Relaxed surfaces of La2CoO4 (P42/ncm)

Miller indices refer to the conventional cell with roughly a = 5.5 Å, c = 12.6 Å. A slab's termination, or an adsorbate's site, needn't be the most stable one. Unless it was free, the lattice is the bulk crystal's, which may come from another functional.

A (112) slab (16 Co, 32 La and 64 O atoms), relaxed in r2SCAN with the first 46 atoms held:
112
Lattice="7.8203 0 0 0 14.855 0 0 0 29.2957" pbc="T T F"
La 0 1.781 12.15
O 3.91 8.622 12.064
La 2.05 13.247 12.24
La 5.771 13.247 12.24
O 1.625 6.282 12.526
O 6.195 6.282 12.526
O 1.955 3.311 12.986
O 5.865 3.311 12.986
Co 0 10.738 12.986
O 1.955 10.738 12.986
Co 3.91 10.738 12.986
O 5.865 10.738 12.986
O 1.625 0.339 13.445
O 6.195 0.339 13.445
La 2.05 8.229 13.732
La 5.771 8.229 13.732
La 0 4.84 13.821
O 3.91 12.854 13.907
La 3.91 4.741 13.982
O 3.91 2.057 14.509
O 0 9.484 14.509
O 0 12.506 14.469
Co 1.955 2.281 14.648
Co 5.865 2.281 14.648
O 0 2.506 14.787
O 3.91 6.911 14.827
O 3.91 9.934 14.787
La 0 14.677 15.313
O 0 6.564 15.388
La 3.91 14.578 15.474
La 1.86 11.189 15.564
La 5.96 11.189 15.564
O 2.285 4.224 15.85
O 5.535 4.224 15.85
O 1.955 1.252 16.31
O 5.865 1.252 16.31
Co 0 8.68 16.31
O 1.955 8.68 16.31
Co 3.91 8.68 16.31
O 5.865 8.68 16.31
O 2.285 13.136 16.77
O 5.535 13.136 16.77
La 3.91 2.782 17.146
La 1.86 6.171 17.056
La 5.96 6.171 17.056
O 0 10.796 17.232
O -0.001 1.564 8.102
O 3.91 1.42 8.185
La 7.819 3.708 8.922
La 1.885 0.452 8.997
La 5.935 0.452 8.997
La 3.909 3.582 9.005
O 1.962 4.946 9.241
O 5.857 4.946 9.241
O 0 10.797 9.207
O 2.01 12.971 9.556
O 5.81 12.971 9.557
Co 0 12.672 9.681
O 2.005 7.997 9.809
O 5.815 7.997 9.809
Co 3.91 12.88 9.763
O 2.102 2.299 10.369
O 5.718 2.299 10.369
La 1.806 10.138 10.439
La 6.015 10.138 10.439
La 3.91 6.92 10.497
La 0 6.916 10.604
O 0 14.806 10.645
O 3.91 14.561 11.047
O 3.91 11.504 11.087
O 0 4.217 11.225
Co 1.955 4.342 11.269
Co 5.865 4.341 11.269
O 3.91 4.492 11.364
O 0 12.143 11.589
O 0 8.984 11.687
La 3.91 1.819 12.086
La 0 2.716 17.249
O 3.91 7.284 17.72
O 3.911 10.425 17.684
O 0 0.088 17.878
Co 1.96 0.239 17.968
Co 5.86 0.239 17.968
O 3.91 0.377 18.062
O 0 4.851 18.245
O 0 7.944 18.25
O 3.91 4.587 18.664
La 3.91 12.583 18.69
La 0 12.582 18.756
La 2.115 9.273 18.892
La 5.705 9.272 18.892
O 1.774 2.214 18.961
O 6.046 2.214 18.961
Co 0 6.508 19.53
Co 3.91 6.696 19.613
O 1.902 6.414 19.736
O 5.918 6.414 19.736
O 1.902 11.457 19.688
O 5.919 11.457 19.688
O 1.951 14.348 19.809
O 5.869 14.348 19.809
O 3.91 8.602 20.094
La 2.023 4.033 20.326
La 5.798 4.033 20.326
La 3.91 0.699 20.45
La 0 0.847 20.351
O 0 3.051 21.147
O 3.911 2.913 21.197
Co 1.947 12.809 21.164
Co 5.873 12.809 21.164
O 0 13.23 21.287
O 3.91 13.215 21.293

A (100) slab (8 Co, 16 La and 32 O atoms), relaxed in r2SCAN with the first 24 atoms held:
56
Lattice="5.5298 0 0 0 12.63 0 0 0 26.6995" pbc="T T F"
O 2.531 2.284 11.734
O 0.233 8.599 11.734
La 0.067 1.74 11.9
La 2.698 8.055 11.9
Co 2.765 0 11.967
La 2.832 4.575 12.034
Co 0 6.315 11.967
La 5.463 10.89 12.034
O 5.296 4.031 12.201
O 2.998 10.346 12.201
O 1.382 0 13.35
O 4.147 0.264 13.35
O 1.382 6.315 13.35
O 4.147 6.579 13.35
O 2.998 4.031 14.499
O 5.296 10.346 14.499
Co 0 0 14.732
La 5.463 4.575 14.665
Co 2.765 6.315 14.732
La 2.832 10.89 14.665
La 2.698 1.74 14.799
La 0.067 8.055 14.799
O 0.233 2.284 14.966
O 2.531 8.599 14.966
O 3.681 0.053 8.113
O 0.928 6.271 8.121
Co 2.622 6.183 9.121
Co 5.385 12.618 9.134
La 2.763 1.803 9.343
O 3.05 4.154 9.317
La 5.52 4.559 9.322
La 0.123 8.121 9.337
La 2.903 10.88 9.299
O 5.288 10.468 9.369
O 0.205 2.183 9.462
O 2.546 8.521 9.506
O 4.22 6.41 10.386
O 1.469 12.464 10.381
O 4.232 0.068 10.731
O 1.45 6.058 10.726
O 4.232 6.383 15.969
O 1.45 12.373 15.974
O 4.22 0.095 16.314
O 1.469 6.149 16.318
O 2.546 2.206 17.193
O 0.205 8.498 17.237
O 5.288 4.153 17.33
La 0.123 1.806 17.363
La 2.903 4.565 17.401
La 2.763 8.118 17.357
O 3.05 10.469 17.383
La 5.52 10.873 17.378
Co 5.385 6.303 17.565
Co 2.622 12.498 17.578
O 3.681 6.368 18.587
O 0.928 12.586 18.579

A (111) slab (12 Co, 24 La and 48 O atoms), relaxed in r2SCAN with the first 36 atoms held:
84
Lattice="7.8203 0 0 3.9101 13.2214 0 0 0 26.5637" pbc="T T F"
O 7.82 8.629 11.273
O 3.91 4.045 11.555
Co 1.955 4.298 11.633
Co 5.865 4.298 11.633
Co 3.91 10.909 11.633
O 5.865 10.909 11.633
Co 7.82 10.909 11.633
O 9.775 10.909 11.633
O 7.82 4.55 11.712
O 7.82 13.188 11.994
O 2.285 6.48 12.309
O 5.535 6.48 12.309
O 3.91 12.993 12.624
La 7.82 2.085 12.896
La 5.96 8.668 12.986
La 9.681 8.668 12.986
La 3.91 2.029 13.077
O 3.91 10.078 13.423
O 1.955 3.72 13.501
O 5.865 3.72 13.501
O 7.82 10.583 13.579
La 3.91 5.41 13.925
La 5.771 11.993 14.016
La 9.87 11.993 14.016
La 7.82 5.354 14.106
O 7.82 7.668 14.378
O 2.285 0.959 14.693
O 5.535 0.959 14.693
O 3.91 7.472 15.008
O 7.82 2.889 15.29
Co 1.955 3.142 15.369
Co 5.865 3.142 15.369
Co 3.91 9.752 15.369
O 5.865 9.752 15.369
Co 7.82 9.752 15.369
O 9.775 9.752 15.369
O 3.91 5.3 7.924
O 7.82 5.338 7.949
O 5.851 11.917 7.949
O 9.789 11.918 7.949
Co 3.91 12.426 7.943
Co 1.959 5.777 7.96
Co 5.861 5.777 7.96
Co 7.82 12.253 8.013
O 7.82 0.911 8.926
O 3.909 0.846 9
O 5.892 7.479 9.002
O 9.748 7.479 9.002
La 3.909 3.25 9.316
La 7.82 3.173 9.42
La 5.782 9.818 9.379
La 9.858 9.819 9.38
O 7.82 11.042 9.614
O 1.971 4.633 9.668
O 5.849 4.632 9.668
O 3.91 11.431 9.728
La 7.82 6.552 10.202
La 3.91 6.576 10.315
La 5.882 13.199 10.258
La 9.757 13.2 10.258
O 3.909 8.864 10.775
O 1.679 2.151 11.046
O 6.141 2.15 11.046
O 3.91 3.272 15.404
O 3.91 11.988 15.718
O 1.794 5.315 15.846
O 6.026 5.315 15.846
O 7.82 11.84 16.051
La 3.91 0.839 16.667
La 7.82 0.852 16.83
La 5.802 7.457 16.768
La 9.84 7.456 16.768
La 7.82 4.343 17.449
O 1.951 2.91 17.477
O 5.869 2.909 17.477
La 3.91 4.262 17.523
O 7.82 9.447 17.501
O 3.91 9.552 17.459
La 5.918 10.917 17.492
La 9.723 10.917 17.492
O 3.91 6.469 17.832
O 7.82 6.517 17.77
O 5.816 13.111 17.772
O 9.825 13.111 17.772

A (101) slab (12 Co, 24 La and 48 O atoms), relaxed in r2SCAN with the first 36 atoms held:
84
Lattice="5.5298 0 0 0 13.7875 0 0 0 30.8366" pbc="T T F"
La 5.463 2 12.126
O 2.998 8.275 12.183
La 5.463 8.84 12.249
Co 2.765 3.567 12.886
Co 2.765 10.461 12.886
La 0.067 12.082 13.522
La 0.067 5.134 13.645
O 2.531 12.647 13.588
O 1.382 2.77 14.046
O 2.531 5.566 14.016
O 4.147 3.013 14.152
O 1.382 9.906 14.152
O 5.296 7.353 14.288
O 4.147 10.148 14.258
O 5.296 0.272 14.716
La 2.832 7.784 14.659
La 2.832 0.837 14.782
Co 0 2.458 15.418
Co 0 9.352 15.418
La 2.698 4.079 16.055
O 0.233 4.644 16.121
La 2.698 10.919 16.178
O 0.233 11.351 16.548
O 1.382 8.555 16.579
O 1.382 1.904 16.685
O 4.147 8.797 16.685
O 4.147 2.146 16.791
O 2.998 13.138 16.821
O 2.998 6.057 17.249
La 5.463 13.569 17.192
La 5.463 6.622 17.314
Co 2.765 1.349 17.951
Co 2.765 8.243 17.951
La 0.067 9.864 18.588
La 0.067 2.917 18.71
O 2.531 10.429 18.653
Co 2.479 6.098 8.3
O 2.505 7.894 8.48
O 1.302 4.82 8.671
La 0.117 0.153 8.843
La 5.467 7.341 8.81
O 2.315 0.919 9.113
O 1.399 11.994 9.087
O 4.005 5.471 9.218
O 4.092 12.188 9.201
La 2.802 10.19 9.542
O 5.142 9.279 9.697
O 5.186 2.418 9.764
La 2.818 2.944 9.756
Co 5.524 4.543 10.157
Co 5.507 11.325 10.231
O 0.332 6.776 11.046
La 2.741 13.171 11.048
La 2.738 6.207 11.251
O 0.192 13.603 11.314
O 1.391 4.122 11.545
O 1.408 10.742 11.499
O 4.205 4.347 11.73
O 4.188 11.047 11.687
O 3.018 1.593 11.895
O 2.519 3.403 19.032
O 1.332 7.614 19.147
O 1.343 0.693 19.153
O 4.15 0.828 19.209
O 4.127 7.837 19.345
O 5.335 5.131 19.577
La 2.818 5.606 19.61
O 5.332 11.95 19.64
La 2.779 12.446 19.85
Co 5.499 0.391 20.554
Co 0.026 7.323 20.669
O 0.018 2.533 21.077
La 2.7 8.776 21.139
O 0.387 9.413 21.125
La 2.68 1.713 21.233
O 1.565 6.42 21.602
O 1.383 13.49 21.64
O 3.177 10.871 21.682
O 4.084 13.628 21.7
La 0.149 4.564 22.012
La 5.405 11.598 21.977
O 4.234 6.725 22.056
O 2.417 3.798 22.53
Co 2.999 5.507 22.589

A (101) slab (12 Co, 24 La and 48 O atoms), relaxed in r2SCAN with the first 36 atoms held:
84
Lattice="5.5298 0 0 0 13.7875 0 0 0 30.8366" pbc="T T F"
La 5.463 2 12.126
O 2.998 8.275 12.183
La 5.463 8.84 12.249
Co 2.765 3.567 12.886
Co 2.765 10.461 12.886
La 0.067 12.082 13.522
La 0.067 5.134 13.645
O 2.531 12.647 13.588
O 1.382 2.77 14.046
O 2.531 5.566 14.016
O 4.147 3.013 14.152
O 1.382 9.906 14.152
O 5.296 7.353 14.288
O 4.147 10.148 14.258
O 5.296 0.272 14.716
La 2.832 7.784 14.659
La 2.832 0.837 14.782
Co 0 2.458 15.418
Co 0 9.352 15.418
La 2.698 4.079 16.055
O 0.233 4.644 16.121
La 2.698 10.919 16.178
O 0.233 11.351 16.548
O 1.382 8.555 16.579
O 1.382 1.904 16.685
O 4.147 8.797 16.685
O 4.147 2.146 16.791
O 2.998 13.138 16.821
O 2.998 6.057 17.249
La 5.463 13.569 17.192
La 5.463 6.622 17.314
Co 2.765 1.349 17.951
Co 2.765 8.243 17.951
La 0.067 9.864 18.588
La 0.067 2.917 18.71
O 2.531 10.429 18.653
Co 2.472 6.095 8.29
O 2.506 7.899 8.53
O 1.311 4.794 8.683
La 0.12 0.165 8.842
La 5.468 7.332 8.817
O 2.315 0.916 9.113
O 1.401 11.994 9.111
O 4.009 5.472 9.226
O 4.107 12.175 9.204
La 2.806 10.166 9.555
O 5.143 9.284 9.709
O 5.184 2.401 9.765
La 2.817 2.954 9.754
Co 5.526 4.54 10.158
Co 5.511 11.338 10.244
La 2.744 13.174 11.045
O 0.33 6.777 11.058
La 2.737 6.209 11.234
O 0.19 13.597 11.317
O 1.401 10.738 11.502
O 1.39 4.117 11.551
O 4.203 4.342 11.73
O 4.187 11.057 11.685
O 3.017 1.587 11.904
O 2.543 3.33 19.126
O 1.311 0.689 19.179
O 4.18 0.722 19.173
O 1.347 7.655 19.167
O 4.127 7.869 19.337
O 5.393 5.145 19.447
La 2.825 5.623 19.641
O 5.369 11.929 19.663
La 2.764 12.417 19.858
Co 5.498 0.34 20.504
Co 0.014 7.285 20.637
O 5.291 2.535 21.027
La 2.764 1.801 21.221
La 2.681 8.708 21.161
O 0.371 9.397 21.169
O 1.515 6.437 21.632
O 1.327 13.519 21.592
O 4.152 13.615 21.633
O 3.168 10.864 21.699
O 4.112 6.508 21.821
La 0.112 4.584 22.039
La 5.403 11.524 21.987
Co 2.946 5.219 22.542
O 2.251 3.581 22.682

A (101) slab (24 Co, 48 La and 96 O atoms), relaxed in r2SCAN with the first 72 atoms held:
168
Lattice="11.0595 0 0 0 13.7875 0 0 0 30.8366" pbc="T T F"
La 5.463 2 12.126
La 10.993 2 12.126
O 2.998 8.275 12.183
O 8.528 8.275 12.183
La 5.463 8.84 12.249
La 10.993 8.84 12.249
Co 2.765 3.567 12.886
Co 8.295 3.567 12.886
Co 2.765 10.461 12.886
Co 8.295 10.461 12.886
La 0.067 12.082 13.522
La 5.597 12.082 13.522
La 0.067 5.134 13.645
La 5.597 5.134 13.645
O 2.531 12.647 13.588
O 8.061 12.647 13.588
O 1.382 2.77 14.046
O 6.912 2.77 14.046
O 2.531 5.566 14.016
O 8.061 5.566 14.016
O 4.147 3.013 14.152
O 9.677 3.013 14.152
O 1.382 9.906 14.152
O 6.912 9.906 14.152
O 5.296 7.353 14.288
O 10.826 7.353 14.288
O 4.147 10.148 14.258
O 9.677 10.148 14.258
O 5.296 0.272 14.716
O 10.826 0.272 14.716
La 2.832 7.784 14.659
La 8.362 7.784 14.659
La 2.832 0.837 14.782
La 8.362 0.837 14.782
Co 0 2.458 15.418
Co 5.53 2.458 15.418
Co 0 9.352 15.418
Co 5.53 9.352 15.418
La 2.698 4.079 16.055
La 8.228 4.079 16.055
O 0.233 4.644 16.121
O 5.763 4.644 16.121
La 2.698 10.919 16.178
La 8.228 10.919 16.178
O 0.233 11.351 16.548
O 5.763 11.351 16.548
O 1.382 8.555 16.579
O 6.912 8.555 16.579
O 1.382 1.904 16.685
O 6.912 1.904 16.685
O 4.147 8.797 16.685
O 9.677 8.797 16.685
O 4.147 2.146 16.791
O 9.677 2.146 16.791
O 2.998 13.138 16.821
O 8.528 13.138 16.821
O 2.998 6.057 17.249
O 8.528 6.057 17.249
La 5.463 13.569 17.192
La 10.993 13.569 17.192
La 5.463 6.622 17.314
La 10.993 6.622 17.314
Co 2.765 1.349 17.951
Co 8.295 1.349 17.951
Co 2.765 8.243 17.951
Co 8.295 8.243 17.951
La 0.067 9.864 18.588
La 5.597 9.864 18.588
La 0.067 2.917 18.71
La 5.597 2.917 18.71
O 2.531 10.429 18.653
O 8.061 10.429 18.653
O 2.109 1.108 8.286
Co 2.832 6.397 8.316
O 2.086 8.023 8.285
Co 2.868 13.284 8.284
La 5.958 0.239 8.819
La 10.827 0.328 8.811
La 5.934 7.166 8.812
La 10.819 7.252 8.827
O 4.202 12.2 8.792
O 4.223 5.398 8.853
O 8.171 1.018 8.985
O 1.582 5.194 9.109
O 8.181 7.9 9.084
O 1.54 12.15 9.095
O 7.001 5.127 9.155
O 9.685 5.294 9.197
O 6.982 12.036 9.184
O 9.688 12.207 9.2
La 2.726 9.938 9.536
La 2.746 2.959 9.645
O 5.138 2.36 9.698
La 8.426 3.204 9.734
O 4.999 9.23 9.66
La 8.447 10.13 9.71
O 10.89 2.434 9.778
O 10.823 9.345 9.757
Co 5.492 4.449 10.141
Co 5.485 11.222 10.094
Co 0.053 11.444 10.245
Co 0.064 4.631 10.268
La 8.266 6.239 11.072
La 8.291 13.159 11.138
La 2.721 6.177 11.212
O 0.275 6.777 11.17
O 5.821 6.789 11.183
La 2.719 13.074 11.207
O 0.198 13.579 11.302
O 5.777 13.64 11.307
O 1.437 10.816 11.498
O 6.901 10.762 11.532
O 6.877 4.003 11.598
O 1.393 4.101 11.613
O 4.148 4.306 11.636
O 4.165 11.134 11.603
O 2.92 1.557 11.726
O 9.72 4.299 11.729
O 9.736 11.093 11.7
O 8.585 1.529 11.948
O 2.474 3.387 18.889
O 1.34 0.617 19.108
O 8.139 3.359 19.111
O 1.324 7.611 19.136
O 6.912 0.61 19.201
O 9.667 0.816 19.223
O 4.183 0.914 19.238
O 6.894 7.57 19.234
O 4.159 7.942 19.304
O 9.623 7.887 19.339
O 5.282 5.063 19.53
O 10.862 5.124 19.535
La 8.341 5.63 19.629
La 8.339 12.526 19.625
La 2.769 5.545 19.698
O 5.239 11.915 19.653
O 10.785 11.927 19.667
La 2.793 12.464 19.765
Co 10.995 0.285 20.569
Co 11.006 7.259 20.591
Co 5.568 0.467 20.696
Co 5.574 7.482 20.742
La 2.634 1.712 21.102
O 0.17 2.483 21.059
O 5.922 2.556 21.138
La 2.612 8.574 21.127
O 0.237 9.358 21.08
La 8.314 1.957 21.192
O 6.061 9.474 21.177
La 8.333 8.766 21.301
O 1.371 6.497 21.637
O 1.375 13.41 21.64
O 9.52 6.554 21.742
O 4.078 6.667 21.653
O 9.478 13.51 21.727
O 4.059 13.576 21.681
O 2.879 10.803 21.753
O 2.888 3.898 21.852
La 0.233 4.588 22.025
La 5.101 4.677 22.017
O 6.857 6.504 22.044
La 0.24 11.452 22.01
La 5.125 11.538 22.024
O 6.837 13.305 21.984
Co 8.227 12.306 22.52
O 8.951 3.808 22.551
Co 8.192 5.42 22.553
O 8.974 10.681 22.552
